Relaxed structures from a DFT study of vanadium on W's site beside a vacancy of S in free-standing monolayer 2H-WS2

They can include metastable forms and reference structures, such as a clean host or a free molecule. Learned potentials proposed many of the starting structures, and made any amorphous part.

A slab (S71VW35, charge +1, net moment 4 μB), relaxed in HSE06:
107
Lattice="18.9535 0 0 -9.4768 16.4142 0 0 0 19" pbc="T T F"
S 3.158 1.838 7.94
S 15.795 1.838 7.94
S -1.609 4.596 7.916
S 1.609 4.596 7.916
S 9.476 12.739 7.938
S -7.829 15.459 7.886
S 7.83 15.46 7.887
S 0 1.788 8.039
S 6.322 1.834 7.983
S 9.476 1.829 7.995
S 12.631 1.834 7.983
S 4.747 4.564 7.984
S 7.899 4.561 7.998
S 11.054 4.561 7.998
S 14.206 4.564 7.984
S -3.169 7.303 7.98
S 0 7.313 7.967
S 3.168 7.303 7.98
S 6.321 7.292 7.991
S 9.476 7.288 7.994
S 12.632 7.292 7.991
S -4.734 10.022 7.981
S -1.58 10.035 7.979
S 1.579 10.035 7.979
S 4.733 10.022 7.981
S 7.893 10.016 7.979
S 11.06 10.016 7.979
S -6.298 12.739 7.958
S 6.298 12.739 7.958
S -3.147 12.76 7.976
S 0 12.768 7.983
S 3.147 12.76 7.976
S -4.701 15.492 7.957
S -1.571 15.505 7.986
S 1.571 15.505 7.986
S 4.701 15.492 7.957
V 9.479 16.249 9.318
W 6.319 0.007 9.536
W 9.476 0.003 9.55
W 12.634 0.007 9.536
W 4.723 2.734 9.531
W 14.23 2.734 9.531
W -1.566 2.824 9.451
W 1.566 2.824 9.45
W -3.156 5.475 9.535
W 0 5.46 9.498
W 3.156 5.475 9.535
W -4.74 8.207 9.546
W -1.582 8.21 9.533
W 1.581 8.209 9.533
W 4.739 8.207 9.546
W 7.898 8.204 9.549
W 11.055 8.204 9.549
W -6.313 10.934 9.534
W -3.159 10.941 9.54
W 0 10.943 9.54
W 3.158 10.941 9.54
W 6.313 10.935 9.534
W 9.476 10.941 9.525
W -4.734 13.674 9.523
W -1.578 13.678 9.542
W 1.578 13.678 9.542
W 4.734 13.674 9.523
W 7.897 13.672 9.483
W 11.056 13.672 9.483
W -6.304 16.397 9.483
W 6.303 16.397 9.483
W 7.894 2.736 9.554
W 11.059 2.736 9.554
W 6.315 5.473 9.553
W 9.476 5.471 9.558
W 12.638 5.473 9.552
S 3.066 1.825 11.032
S 15.887 1.825 11.032
S -7.943 15.553 10.976
S 7.944 15.554 10.976
S 6.298 1.824 11.1
S 9.477 1.824 11.113
S 12.655 1.824 11.1
S -1.546 4.547 11.075
S 1.546 4.547 11.075
S 4.726 4.553 11.097
S 7.892 4.559 11.114
S 11.061 4.559 11.114
S 14.227 4.553 11.097
S -3.153 7.295 11.098
S 0 7.28 11.076
S 3.153 7.295 11.098
S 6.316 7.298 11.111
S 9.476 7.297 11.113
S 12.637 7.297 11.11
S -4.739 10.033 11.102
S -1.579 10.028 11.098
S 1.579 10.029 11.098
S 4.738 10.034 11.102
S 7.899 10.039 11.096
S 11.054 10.039 11.096
S -6.332 12.777 11.071
S -3.164 12.768 11.096
S 0 12.765 11.102
S 3.164 12.769 11.096
S 6.331 12.777 11.072
S 9.477 12.785 11.058
S -4.749 15.504 11.073
S -1.585 15.503 11.102
S 1.584 15.503 11.102
S 4.749 15.504 11.073

A slab (S71VW35, charge +1), relaxed in HSE06:
107
Lattice="18.9535 0 0 -9.4768 16.4142 0 0 0 19" pbc="T T F"
S 3.163 1.853 7.907
S 15.79 1.853 7.907
S -1.605 4.563 7.908
S 1.604 4.563 7.908
S 0 7.295 7.948
S -6.299 12.748 7.948
S 6.299 12.748 7.949
S -7.92 15.482 7.931
S -4.736 15.507 7.947
S 4.735 15.507 7.947
S 7.92 15.482 7.931
S 0 1.794 7.992
S 6.32 1.833 7.959
S 9.477 1.831 7.97
S 12.634 1.833 7.96
S 4.746 4.566 7.963
S 7.9 4.563 7.973
S 11.054 4.563 7.973
S 14.207 4.566 7.963
S -3.166 7.295 7.958
S 3.165 7.295 7.958
S 6.321 7.294 7.971
S 9.477 7.295 7.978
S 12.633 7.294 7.971
S -4.737 10.025 7.967
S -1.58 10.029 7.957
S 1.579 10.029 7.957
S 4.737 10.025 7.967
S 7.898 10.025 7.969
S 11.055 10.025 7.969
S -3.153 12.764 7.956
S 0 12.768 7.959
S 3.153 12.764 7.956
S 9.477 12.764 7.961
S -1.577 15.507 7.958
S 1.577 15.507 7.958
W -1.582 2.756 9.439
W 1.582 2.756 9.439
V 9.477 16.403 9.395
W 3.126 0.02 9.471
W 6.316 0.006 9.511
W 9.477 0.002 9.521
W 12.638 0.006 9.511
W 15.827 0.02 9.471
W 4.726 2.737 9.512
W 7.893 2.738 9.528
W 11.061 2.738 9.528
W 14.227 2.737 9.512
W 0 5.442 9.479
W -3.154 5.468 9.514
W 3.154 5.468 9.514
W 6.318 5.472 9.531
W 9.477 5.471 9.536
W 12.635 5.472 9.531
W -4.737 8.203 9.526
W -1.581 8.201 9.512
W 1.581 8.201 9.512
W 4.737 8.203 9.526
W 7.895 8.208 9.533
W 11.059 8.208 9.533
W -3.155 10.942 9.519
W 0 10.94 9.516
W 3.155 10.942 9.519
W 6.319 10.94 9.523
W 12.635 10.94 9.522
W 9.477 10.95 9.523
W -7.866 13.674 9.499
W -4.738 13.682 9.508
W -1.58 13.682 9.516
W 1.58 13.682 9.516
W 4.738 13.682 9.508
W 7.866 13.674 9.499
S 3.087 1.831 11.035
S 15.866 1.831 11.035
S -1.55 4.516 11.041
S 1.549 4.516 11.041
S -4.768 15.522 11.047
S 4.768 15.522 11.047
S -7.954 15.558 10.975
S 7.954 15.558 10.975
S 6.302 1.821 11.076
S 9.477 1.823 11.083
S 12.652 1.821 11.076
S 4.728 4.555 11.077
S 7.894 4.557 11.092
S 11.059 4.557 11.092
S 14.225 4.555 11.077
S -3.15 7.287 11.078
S 0 7.265 11.054
S 3.149 7.287 11.078
S 6.313 7.295 11.091
S 9.477 7.297 11.093
S 12.64 7.295 11.091
S -4.733 10.031 11.08
S -1.576 10.024 11.074
S 1.576 10.024 11.074
S 4.733 10.031 11.08
S 7.897 10.037 11.086
S 11.056 10.037 11.086
S -6.308 12.773 11.072
S -3.16 12.772 11.073
S 0 12.768 11.073
S 3.16 12.772 11.073
S 6.307 12.773 11.072
S 9.477 12.794 11.056
S -1.586 15.505 11.075
S 1.586 15.505 11.075

A slab (S71VW35, net moment 1 μB), relaxed in HSE06:
107
Lattice="18.9535 0 0 -9.4768 16.4142 0 0 0 19" pbc="T T F"
S 3.164 1.847 7.907
S 15.79 1.848 7.904
S -1.603 4.556 7.907
S 1.604 4.555 7.908
S 0 7.293 7.948
S -6.317 12.757 7.949
S 6.318 12.756 7.949
S -7.927 15.482 7.907
S -4.743 15.504 7.941
S 4.742 15.503 7.939
S 7.927 15.482 7.905
S 0.001 1.751 8.019
S 6.319 1.832 7.959
S 9.477 1.83 7.97
S 12.635 1.833 7.957
S 4.746 4.564 7.965
S 7.899 4.563 7.977
S 11.054 4.564 7.976
S 14.207 4.565 7.963
S -3.165 7.294 7.96
S 3.166 7.293 7.961
S 6.321 7.295 7.976
S 9.477 7.294 7.981
S 12.632 7.295 7.975
S -4.741 10.027 7.967
S -1.581 10.03 7.958
S 1.581 10.03 7.958
S 4.741 10.027 7.968
S 7.898 10.025 7.972
S 11.056 10.025 7.971
S -3.16 12.765 7.956
S 0 12.767 7.959
S 3.16 12.765 7.956
S 9.477 12.754 7.951
S -1.58 15.506 7.958
S 1.58 15.506 7.957
W -1.574 2.747 9.431
W 1.575 2.747 9.432
V 9.477 16.332 9.392
W 3.125 0.024 9.464
W 6.308 0.005 9.509
W 9.477 0.001 9.52
W 12.646 0.005 9.507
W 15.829 0.024 9.461
W 4.726 2.735 9.51
W 7.892 2.736 9.529
W 11.062 2.736 9.528
W 14.228 2.735 9.508
W 0 5.439 9.479
W -3.151 5.464 9.513
W 3.151 5.464 9.515
W 6.316 5.472 9.533
W 9.477 5.471 9.538
W 12.637 5.472 9.532
W -4.736 8.204 9.528
W -1.58 8.2 9.511
W 1.58 8.2 9.512
W 4.736 8.204 9.528
W 7.896 8.208 9.537
W 11.057 8.208 9.536
W -6.319 10.946 9.523
W -3.159 10.943 9.519
W 0 10.941 9.515
W 3.159 10.943 9.519
W 6.319 10.946 9.523
W 9.477 10.944 9.524
W -7.898 13.686 9.495
W -4.748 13.681 9.505
W -1.582 13.681 9.514
W 1.583 13.681 9.514
W 4.748 13.681 9.504
W 7.898 13.687 9.495
S 3.083 1.826 11.033
S 15.871 1.826 11.031
S -1.546 4.508 11.04
S 1.545 4.509 11.041
S -4.779 15.522 11.044
S 4.78 15.522 11.042
S -7.966 15.571 10.984
S 7.966 15.571 10.983
S 6.299 1.819 11.075
S 9.477 1.82 11.083
S 12.656 1.819 11.073
S 4.725 4.551 11.078
S 7.893 4.555 11.093
S 11.061 4.555 11.092
S 14.229 4.551 11.076
S -3.148 7.284 11.076
S 0 7.262 11.053
S 3.148 7.284 11.078
S 6.312 7.295 11.092
S 9.477 7.297 11.096
S 12.642 7.295 11.091
S -4.736 10.035 11.081
S -1.577 10.025 11.072
S 1.577 10.025 11.072
S 4.736 10.035 11.081
S 7.897 10.04 11.087
S 11.057 10.04 11.087
S -6.326 12.785 11.069
S -3.167 12.775 11.07
S 0 12.768 11.071
S 3.167 12.775 11.069
S 6.327 12.786 11.068
S 9.477 12.788 11.063
S -1.59 15.505 11.071
S 1.591 15.505 11.07

A slab (S71VW35, net moment 3 μB), relaxed in HSE06:
107
Lattice="18.9535 0 0 -9.4768 16.4142 0 0 0 19" pbc="T T F"
S 3.168 1.849 7.937
S 15.788 1.825 7.934
S -1.602 4.605 7.907
S 1.609 4.56 7.93
S -7.853 15.456 7.882
S 7.847 15.471 7.908
S -0.003 1.768 8.031
S 6.321 1.834 7.986
S 9.475 1.829 7.999
S 12.63 1.832 7.983
S 4.748 4.565 7.99
S 7.899 4.562 8.003
S 11.054 4.562 8.002
S 14.207 4.565 7.983
S -3.167 7.306 7.981
S 0.005 7.308 7.967
S 3.166 7.294 7.983
S 6.321 7.293 7.998
S 9.477 7.291 8.001
S 12.634 7.295 7.996
S -4.735 10.027 7.988
S -1.58 10.035 7.982
S 1.58 10.033 7.983
S 4.735 10.021 7.987
S 7.895 10.019 7.987
S 11.06 10.02 7.988
S -6.301 12.746 7.966
S 6.303 12.743 7.963
S 9.482 12.746 7.953
S -3.153 12.765 7.982
S -0.002 12.768 7.987
S 3.148 12.759 7.98
S -4.722 15.502 7.964
S -1.577 15.506 7.987
S 1.57 15.504 7.988
S 4.703 15.489 7.959
V 9.537 16.27 9.347
W -1.564 2.824 9.427
W 3.148 0.019 9.483
W 6.314 0.004 9.538
W 12.634 0.005 9.537
W 4.728 2.738 9.536
W 14.232 2.734 9.526
W 1.566 2.761 9.46
W -3.153 5.473 9.531
W 0.004 5.456 9.497
W 3.151 5.468 9.539
W -4.738 8.208 9.55
W -1.578 8.207 9.534
W 1.582 8.205 9.535
W -6.314 10.941 9.542
W -3.157 10.943 9.544
W -0.001 10.942 9.543
W 3.158 10.94 9.543
W 6.314 10.938 9.539
W 9.477 10.943 9.534
W -7.892 13.676 9.497
W -4.74 13.68 9.528
W -1.58 13.68 9.544
W 1.578 13.678 9.544
W 4.734 13.673 9.526
W 7.896 13.678 9.492
W 6.304 16.395 9.485
W 9.474 0.002 9.551
W 7.893 2.737 9.557
W 11.061 2.735 9.555
W 6.317 5.472 9.558
W 9.477 5.471 9.562
W 12.64 5.473 9.554
W 4.736 8.203 9.55
W 7.898 8.207 9.556
W 11.057 8.206 9.555
S 15.894 1.825 11.024
S -7.948 15.56 11.006
S 7.949 15.558 10.976
S 3.083 1.826 11.052
S 6.299 1.821 11.103
S 9.477 1.823 11.113
S 12.66 1.824 11.099
S -1.54 4.537 11.069
S 1.544 4.52 11.067
S 4.725 4.553 11.102
S 7.894 4.558 11.118
S 11.064 4.558 11.115
S 14.233 4.551 11.095
S -3.149 7.29 11.097
S 0.003 7.273 11.076
S 3.149 7.287 11.102
S 6.315 7.297 11.114
S 9.478 7.298 11.117
S 12.641 7.296 11.113
S -4.736 10.035 11.105
S -1.578 10.026 11.099
S 1.578 10.025 11.099
S 4.737 10.032 11.104
S 7.899 10.041 11.102
S 11.055 10.04 11.102
S -6.329 12.783 11.083
S -3.167 12.773 11.097
S -0.001 12.766 11.102
S 3.163 12.768 11.098
S 6.331 12.78 11.078
S 9.481 12.79 11.066
S -4.769 15.518 11.07
S -1.589 15.504 11.103
S 1.584 15.503 11.102
S 4.75 15.503 11.075

A slab (S71VW35, charge +2, net moment 1 μB), relaxed in HSE06:
107
Lattice="18.9535 0 0 -9.4768 16.4142 0 0 0 19" pbc="T T F"
S 15.789 1.849 7.901
S 3.165 1.853 7.908
S -1.607 4.57 7.909
S 1.608 4.562 7.912
S -7.915 15.477 7.931
S -4.736 15.503 7.945
S 4.73 15.503 7.947
S 7.917 15.481 7.93
S -0.002 1.787 8.017
S 6.321 1.832 7.962
S 9.473 1.83 7.972
S 12.634 1.837 7.961
S 4.744 4.565 7.965
S 7.9 4.568 7.978
S 11.056 4.563 7.977
S 14.203 4.566 7.967
S -3.165 7.295 7.962
S -0.004 7.293 7.952
S 3.166 7.298 7.963
S 6.324 7.293 7.977
S 9.474 7.295 7.983
S 12.632 7.299 7.977
S -4.741 10.024 7.971
S -1.58 10.032 7.962
S 1.582 10.027 7.961
S 4.735 10.024 7.971
S 7.899 10.029 7.973
S 11.056 10.024 7.976
S 6.304 12.746 7.953
S -6.301 12.751 7.953
S -3.152 12.761 7.96
S -0.004 12.765 7.961
S 3.153 12.766 7.958
S 9.475 12.763 7.965
S -1.576 15.51 7.96
S 1.578 15.504 7.959
W -1.59 2.762 9.432
W 1.582 2.754 9.44
V 9.483 16.382 9.403
W 3.131 0.022 9.469
W 6.308 0.002 9.512
W 9.483 -0.001 9.523
W 12.636 0.013 9.512
W 15.822 0.017 9.468
W 4.731 2.735 9.514
W 7.893 2.745 9.531
W 11.054 2.735 9.531
W 14.234 2.732 9.513
W 0.004 5.439 9.483
W 3.154 5.473 9.518
W 6.311 5.469 9.535
W 9.482 5.469 9.54
W 12.635 5.479 9.535
W 15.794 5.468 9.517
W -4.732 8.201 9.532
W -1.581 8.206 9.516
W 1.574 8.197 9.516
W 4.742 8.2 9.531
W 7.895 8.215 9.539
W 11.053 8.205 9.539
W -6.318 10.946 9.528
W -3.162 10.938 9.523
W 0.006 10.937 9.519
W 3.155 10.949 9.522
W 6.314 10.937 9.527
W 9.479 10.949 9.53
W -7.872 13.673 9.504
W -4.735 13.68 9.51
W -1.58 13.688 9.518
W 1.574 13.678 9.518
W 4.741 13.677 9.509
W 7.868 13.683 9.503
S 3.087 1.829 11.036
S 15.873 1.827 11.036
S -1.55 4.516 11.041
S 1.551 4.513 11.044
S -4.77 15.52 11.05
S 4.765 15.521 11.046
S -7.948 15.561 10.981
S 7.949 15.564 10.981
S 6.303 1.819 11.077
S 9.473 1.821 11.086
S 12.654 1.824 11.076
S 4.725 4.552 11.081
S 7.894 4.56 11.095
S 11.062 4.554 11.096
S 14.223 4.552 11.079
S -3.148 7.285 11.083
S -0.004 7.264 11.059
S 3.149 7.289 11.081
S 6.315 7.293 11.095
S 9.473 7.296 11.099
S 12.641 7.298 11.096
S -4.736 10.031 11.087
S -1.576 10.027 11.078
S 1.578 10.022 11.078
S 4.729 10.031 11.085
S 7.896 10.042 11.093
S 11.058 10.037 11.091
S -6.308 12.778 11.077
S -3.158 12.771 11.075
S -0.003 12.766 11.076
S 3.159 12.776 11.076
S 6.31 12.774 11.075
S 9.475 12.795 11.063
S -1.586 15.509 11.076
S 1.588 15.503 11.077

A slab (S71VW35, charge -1), relaxed in r2SCAN+rVV10:
107
Lattice="19.0199 0 0 -9.5099 16.4717 0 0 0 19" pbc="T T F"
S -0.001 1.772 7.875
S 3.15 1.847 7.927
S 15.869 1.847 7.928
S -1.593 4.555 7.923
S 1.592 4.555 7.922
S -7.968 15.562 7.934
S 7.968 15.562 7.935
S 6.332 1.836 7.982
S 9.51 1.835 7.996
S 12.687 1.836 7.983
S 4.756 4.575 7.98
S 7.924 4.575 8
S 11.095 4.575 8.001
S 14.263 4.575 7.981
S -3.174 7.314 7.978
S 0 7.327 7.957
S 3.173 7.314 7.977
S 6.341 7.319 7.997
S 9.51 7.318 8.004
S 12.679 7.318 7.998
S -4.758 10.064 7.99
S -1.588 10.068 7.979
S 1.587 10.069 7.98
S 4.758 10.064 7.99
S 7.925 10.063 7.995
S 11.094 10.062 7.995
S -6.346 12.811 7.974
S -3.173 12.812 7.981
S 0 12.815 7.983
S 3.172 12.812 7.982
S 6.345 12.811 7.975
S 9.509 12.805 7.972
S -4.762 15.557 7.961
S -1.587 15.561 7.984
S 1.587 15.561 7.985
S 4.761 15.558 7.963
V 0 0.037 9.416
W -1.503 2.716 9.44
W 1.502 2.716 9.44
W 3.131 0.019 9.488
W 6.324 0.003 9.537
W 12.695 0.003 9.538
W 15.888 0.019 9.489
W 4.725 2.743 9.529
W 14.295 2.743 9.53
W -3.154 5.471 9.528
W 0 5.465 9.487
W 3.153 5.471 9.527
W -1.583 8.228 9.532
W 1.583 8.228 9.532
W -6.342 10.989 9.55
W -3.171 10.982 9.545
W 0 10.98 9.542
W 3.171 10.982 9.546
W -7.937 13.745 9.521
W -4.767 13.734 9.533
W -1.589 13.729 9.544
W 1.588 13.729 9.544
W 4.766 13.734 9.535
W 7.937 13.745 9.521
W 9.51 0 9.55
W 7.915 2.742 9.556
W 11.104 2.742 9.557
W 6.331 5.486 9.555
W 9.51 5.487 9.565
W 12.688 5.486 9.556
W -4.749 8.231 9.552
W 4.748 8.231 9.551
W 7.922 8.236 9.562
W 11.097 8.236 9.562
W 6.341 10.989 9.55
W 9.51 10.987 9.551
S 3.054 1.83 11.046
S 15.965 1.83 11.047
S -8.011 15.653 11.006
S 8.011 15.653 11.007
S 6.304 1.827 11.103
S 9.509 1.827 11.115
S 12.715 1.827 11.104
S -1.527 4.498 11.051
S 1.527 4.498 11.051
S 4.727 4.561 11.101
S 7.915 4.569 11.121
S 11.104 4.569 11.122
S 14.292 4.561 11.103
S -3.152 7.298 11.1
S 0 7.286 11.076
S 3.151 7.297 11.099
S 6.329 7.317 11.119
S 9.509 7.321 11.125
S 12.69 7.317 11.119
S -4.753 10.068 11.11
S -1.583 10.057 11.1
S 1.583 10.057 11.101
S 4.752 10.068 11.111
S 7.923 10.076 11.116
S 11.096 10.076 11.116
S -6.357 12.839 11.098
S -3.181 12.82 11.102
S -0.001 12.812 11.104
S 3.18 12.819 11.102
S 6.356 12.839 11.099
S 9.51 12.839 11.096
S -4.802 15.577 11.078
S -1.599 15.56 11.104
S 1.598 15.56 11.105
S 4.801 15.577 11.079

A slab (S71VW35, charge -1, net moment 2 μB), relaxed in r2SCAN+rVV10:
107
Lattice="19.0199 0 0 -9.5099 16.4717 0 0 0 19" pbc="T T F"
S 3.172 1.849 7.923
S 15.847 1.849 7.923
S -1.607 4.586 7.912
S 1.607 4.586 7.912
S 9.51 12.792 7.948
S -7.892 15.512 7.88
S 7.892 15.512 7.88
S 0 1.758 8.015
S 6.34 1.839 7.978
S 9.51 1.836 7.994
S 12.68 1.839 7.978
S 4.76 4.58 7.981
S 7.925 4.576 7.998
S 11.094 4.576 7.998
S 14.259 4.58 7.981
S -3.175 7.321 7.974
S 0 7.334 7.953
S 3.175 7.321 7.974
S 6.341 7.317 7.992
S 9.51 7.315 7.998
S 12.679 7.317 7.992
S -4.751 10.058 7.98
S -1.585 10.069 7.973
S 1.585 10.069 7.973
S 4.751 10.058 7.981
S 7.922 10.054 7.981
S 11.098 10.054 7.981
S -6.324 12.789 7.952
S -3.163 12.808 7.971
S 0 12.814 7.977
S 3.163 12.808 7.972
S 6.323 12.789 7.953
S -4.742 15.554 7.952
S -1.581 15.561 7.979
S 1.581 15.561 7.979
S 4.741 15.554 7.952
V 9.51 16.334 9.34
W -1.548 2.783 9.438
W 1.548 2.783 9.438
W 3.153 0.015 9.472
W 6.333 0.002 9.532
W 9.51 0 9.548
W 12.686 0.002 9.532
W 15.867 0.015 9.473
W 4.735 2.745 9.527
W 14.284 2.745 9.527
W -3.156 5.487 9.531
W 0 5.478 9.488
W 3.156 5.487 9.531
W -4.75 8.232 9.547
W -1.585 8.234 9.529
W 1.584 8.234 9.529
W 4.75 8.232 9.547
W -6.336 10.979 9.537
W -3.168 10.981 9.538
W 0 10.981 9.537
W 3.167 10.981 9.539
W 6.335 10.98 9.537
W 9.51 10.981 9.531
W -7.913 13.726 9.488
W -4.758 13.725 9.52
W -1.586 13.728 9.539
W 1.586 13.728 9.539
W 4.757 13.725 9.521
W 7.913 13.727 9.489
W 7.917 2.744 9.555
W 11.102 2.744 9.555
W 6.334 5.49 9.555
W 9.51 5.488 9.562
W 12.685 5.49 9.555
W 7.922 8.235 9.554
W 11.097 8.235 9.554
S 3.068 1.835 11.039
S 15.952 1.835 11.039
S -7.99 15.615 10.986
S 7.99 15.615 10.986
S 6.311 1.826 11.102
S 9.51 1.827 11.114
S 12.708 1.826 11.102
S -1.536 4.533 11.065
S 1.536 4.533 11.065
S 4.732 4.565 11.1
S 7.917 4.572 11.12
S 11.102 4.572 11.12
S 14.287 4.565 11.1
S -3.155 7.31 11.1
S 0 7.297 11.074
S 3.155 7.31 11.1
S 6.332 7.321 11.116
S 9.51 7.323 11.119
S 12.687 7.321 11.116
S -4.751 10.069 11.104
S -1.583 10.061 11.097
S 1.582 10.061 11.097
S 4.751 10.069 11.104
S 7.925 10.077 11.104
S 11.094 10.078 11.104
S -6.351 12.828 11.082
S -3.178 12.818 11.095
S 0 12.812 11.1
S 3.178 12.818 11.096
S 6.35 12.828 11.083
S 9.51 12.84 11.061
S -4.793 15.571 11.065
S -1.596 15.558 11.102
S 1.595 15.558 11.102
S 4.792 15.571 11.065

A slab (S71VW35, charge -1), relaxed in HSE06:
107
Lattice="18.9535 0 0 -9.4768 16.4142 0 0 0 19" pbc="T T F"
S 0.001 1.759 7.882
S 3.14 1.842 7.932
S 15.814 1.842 7.928
S -1.587 4.537 7.926
S 1.588 4.536 7.928
S -7.945 15.512 7.937
S 7.946 15.511 7.935
S 6.311 1.83 7.985
S 9.476 1.829 7.998
S 12.642 1.83 7.983
S 4.74 4.559 7.984
S 7.897 4.56 8.003
S 11.056 4.56 8.003
S 14.214 4.56 7.982
S -3.162 7.288 7.98
S 0 7.301 7.959
S 3.162 7.288 7.981
S 6.319 7.293 8
S 9.477 7.293 8.007
S 12.635 7.293 8
S -4.742 10.029 7.993
S -1.582 10.033 7.982
S 1.582 10.033 7.982
S 4.742 10.028 7.992
S 7.898 10.028 7.997
S 11.056 10.027 7.997
S -6.325 12.768 7.976
S -3.162 12.768 7.984
S -0.001 12.77 7.985
S 3.161 12.767 7.983
S 6.324 12.767 7.974
S 9.477 12.76 7.972
S -4.746 15.504 7.964
S -1.582 15.507 7.987
S 1.58 15.507 7.986
S 4.745 15.503 7.961
V -0.001 0.034 9.41
W -1.496 2.705 9.437
W 1.496 2.704 9.44
W 3.12 0.021 9.487
W 6.302 0.003 9.535
W 9.477 0.001 9.547
W 12.651 0.003 9.532
W 15.833 0.02 9.482
W 4.71 2.735 9.528
W 14.244 2.734 9.524
W 0 5.445 9.484
W -3.143 5.451 9.525
W 3.143 5.451 9.527
W -4.732 8.202 9.55
W -1.577 8.198 9.53
W 1.577 8.199 9.53
W 4.732 8.202 9.55
W -3.16 10.944 9.543
W 0 10.942 9.539
W 3.16 10.944 9.542
W 9.477 10.95 9.547
W -6.32 10.951 9.547
W 6.32 10.951 9.546
W -4.751 13.687 9.531
W -1.583 13.681 9.541
W 1.583 13.681 9.541
W 4.75 13.686 9.529
W 7.912 13.698 9.515
W 11.041 13.699 9.517
W 7.888 2.733 9.555
W 11.066 2.733 9.553
W 6.31 5.468 9.555
W 9.477 5.469 9.563
W 12.644 5.467 9.554
W 7.895 8.208 9.56
W 11.058 8.207 9.56
S 3.047 1.825 11.042
S 15.907 1.823 11.038
S -1.52 4.481 11.044
S 1.52 4.482 11.046
S -7.989 15.602 10.995
S 7.986 15.601 10.993
S 6.284 1.821 11.097
S 9.477 1.821 11.108
S 12.671 1.82 11.094
S 4.712 4.546 11.097
S 14.242 4.544 11.094
S 7.888 4.554 11.115
S 11.066 4.554 11.114
S -3.14 7.271 11.092
S 0 7.259 11.069
S 3.14 7.272 11.093
S 6.308 7.293 11.113
S 9.477 7.296 11.118
S 12.646 7.292 11.112
S -4.737 10.034 11.103
S -1.578 10.022 11.093
S 1.578 10.022 11.093
S 4.737 10.034 11.103
S 7.896 10.043 11.109
S 11.057 10.042 11.109
S -6.337 12.796 11.09
S -3.17 12.775 11.094
S 0 12.768 11.096
S 3.17 12.776 11.093
S 6.336 12.796 11.089
S 9.476 12.795 11.087
S -4.786 15.523 11.072
S -1.593 15.506 11.097
S 1.594 15.506 11.096
S 4.786 15.523 11.068

A slab (S71VW35, charge -1, net moment 2 μB), relaxed in HSE06:
107
Lattice="18.9535 0 0 -9.4768 16.4142 0 0 0 19" pbc="T T F"
S 3.167 1.844 7.928
S 15.786 1.845 7.927
S -1.604 4.566 7.917
S 1.604 4.565 7.917
S -7.86 15.462 7.886
S 7.859 15.461 7.885
S -0.001 1.745 8.016
S 6.32 1.833 7.984
S 9.477 1.83 7.999
S 12.633 1.833 7.983
S 4.746 4.564 7.985
S 7.898 4.562 8.002
S 11.055 4.562 8.002
S 14.207 4.566 7.985
S -3.164 7.296 7.978
S 0 7.306 7.957
S 3.164 7.295 7.978
S 6.319 7.293 7.996
S 9.476 7.291 8.001
S 12.634 7.294 7.996
S -4.735 10.024 7.984
S -1.58 10.034 7.977
S 1.579 10.034 7.977
S 4.734 10.024 7.984
S 7.894 10.022 7.985
S 11.059 10.022 7.985
S -6.301 12.746 7.957
S 6.301 12.746 7.957
S -3.152 12.764 7.977
S 0 12.77 7.982
S 3.151 12.764 7.977
S 9.477 12.752 7.953
S -4.723 15.502 7.959
S -1.575 15.507 7.985
S 1.575 15.507 7.984
S 4.723 15.502 7.958
V 9.475 16.271 9.344
W -1.549 2.767 9.436
W 1.549 2.765 9.437
W 3.147 0.021 9.476
W 6.313 0.003 9.533
W 9.477 0.001 9.549
W 12.64 0.003 9.533
W 15.806 0.022 9.474
W 4.723 2.737 9.528
W 14.231 2.739 9.527
W -3.147 5.467 9.53
W 0 5.455 9.487
W 3.146 5.467 9.53
W -4.734 8.204 9.546
W -1.579 8.204 9.528
W 1.579 8.204 9.528
W 4.733 8.204 9.546
W -6.313 10.942 9.537
W -3.156 10.943 9.538
W 0 10.942 9.536
W 3.156 10.943 9.538
W 6.313 10.942 9.537
W 9.477 10.945 9.531
W -7.885 13.68 9.489
W -4.74 13.678 9.522
W -1.58 13.681 9.54
W 1.58 13.681 9.539
W 4.741 13.678 9.521
W 7.885 13.681 9.489
W 7.891 2.736 9.555
W 11.062 2.736 9.555
W 6.313 5.472 9.554
W 9.476 5.471 9.562
W 12.639 5.473 9.554
W 7.895 8.208 9.553
W 11.058 8.208 9.553
S 3.067 1.83 11.039
S 15.886 1.831 11.038
S -7.96 15.56 10.985
S 7.959 15.561 10.984
S 6.292 1.821 11.098
S 9.477 1.822 11.11
S 12.662 1.821 11.098
S -1.533 4.515 11.057
S 1.532 4.514 11.057
S 4.718 4.551 11.095
S 7.89 4.558 11.115
S 11.063 4.558 11.115
S 14.235 4.552 11.095
S -3.144 7.284 11.094
S 0 7.268 11.068
S 3.144 7.284 11.094
S 6.311 7.298 11.11
S 9.476 7.3 11.114
S 12.642 7.298 11.11
S -4.735 10.034 11.099
S -1.577 10.025 11.092
S 1.577 10.024 11.092
S 4.735 10.034 11.099
S 7.898 10.044 11.098
S 11.055 10.045 11.098
S -6.328 12.784 11.078
S -3.167 12.773 11.091
S 0 12.766 11.096
S 3.167 12.773 11.091
S 6.329 12.784 11.077
S 9.477 12.798 11.056
S -4.773 15.517 11.063
S -1.589 15.504 11.099
S 1.59 15.504 11.099
S 4.774 15.518 11.062
